Relaxed point defects in Pd3AlH (P4/mbm)

Each is one defect in a periodic cell, named by the atoms that it adds and removes. Nearby atoms may have rearranged, and its site needn't be the most stable one. Unless it was free, the lattice is the bulk crystal's, which may come from another functional.

One interstitial He atom (Al16H16HePd48), relaxed in r2SCAN with the lattice free:
81
Lattice="11.0827 0.0214 -0.0001 5.5306 -5.531 7.9843 -0.043 -22.167 15.9686" pbc="T T T"
H 8.316 -2.759 2.008
Pd 1.136 -1.646 1.987
H 2.799 -2.84 2.072
Pd 6.691 -1.639 2.06
Al 2.704 -5.547 4.007
Pd 5.611 -5.485 4.019
Al 8.295 -5.512 4.04
Pd 11.081 -5.499 4.018
Pd 2.755 -2.785 3.987
Pd 8.274 -2.838 4.019
Pd 1.14 -7.19 5.949
Pd 3.893 -6.68 5.91
H 5.457 -5.512 5.936
H 2.764 -8.311 6
Pd 6.668 -7.175 6.022
Pd 9.449 -6.657 6.018
Pd 12.738 -4.371 6.01
H 10.976 -5.505 6.079
Pd 7.178 -4.386 6.111
Al 2.808 -11.088 7.996
Al 8.345 -11.063 7.996
Al 5.556 -8.376 7.996
Pd 8.347 -8.395 7.997
Al 11.126 -8.317 7.996
Pd 13.876 -8.226 7.997
Al 7.853 -5.991 7.997
Pd 11.293 -5.602 7.996
Al 13.855 -5.536 7.996
Pd 16.473 -5.545 7.997
Pd 12.718 -9.93 9.932
H 2.76 -13.831 9.995
Pd 6.655 -12.709 10.033
Pd 12.218 -12.685 10.016
Pd 3.892 -12.208 10.047
H 5.532 -11.082 9.989
H 11.099 -11.06 9.993
Pd 7.159 -9.956 9.976
Pd 4.396 -9.444 9.984
Pd 9.956 -9.439 10.001
Pd 9.441 -12.181 10.09
Al 2.682 -16.63 11.987
Pd 5.591 -16.568 11.974
Pd 11.059 -16.582 11.975
Pd 8.253 -13.922 11.974
Al 5.474 -13.807 11.986
Al 11.025 -13.78 12.011
Pd 13.815 -13.848 12.006
Pd 1.104 -18.26 13.944
Pd 3.89 -17.735 13.888
Pd 9.423 -17.74 13.931
H 13.859 -13.901 13.92
H 8.292 -19.362 13.982
Pd 6.666 -18.237 13.962
H 5.547 -16.612 13.984
H 11.062 -16.613 13.988
Pd 7.165 -15.482 14.045
Pd 12.689 -15.486 14.001
Pd 4.403 -14.993 13.976
Pd 9.926 -14.976 13.994
H 2.766 -19.482 14.061
He 3.639 -21.284 15.979
Al 5.623 -19.373 15.981
Al 11.127 -19.426 15.981
Pd 8.317 -19.335 15.981
Pd 13.837 -19.116 15.981
Pd 5.483 -16.662 15.981
Pd 11.041 -16.654 15.981
H 5.4 -22.14 17.898
Pd 12.688 -21.001 17.867
H 13.85 -19.461 17.901
Pd 3.875 -23.292 17.959
H 10.966 -22.127 18.04
Pd 7.166 -21.008 17.968
Pd 9.91 -20.504 17.983
Pd 15.529 -20.432 18.029
Pd 9.401 -23.293 18.067
Al 13.803 -22.127 19.938
Al 5.453 -24.891 19.977
Al 11.003 -24.862 19.951
Pd 9.976 -25.985 21.916
Pd 15.44 -26.036 21.963
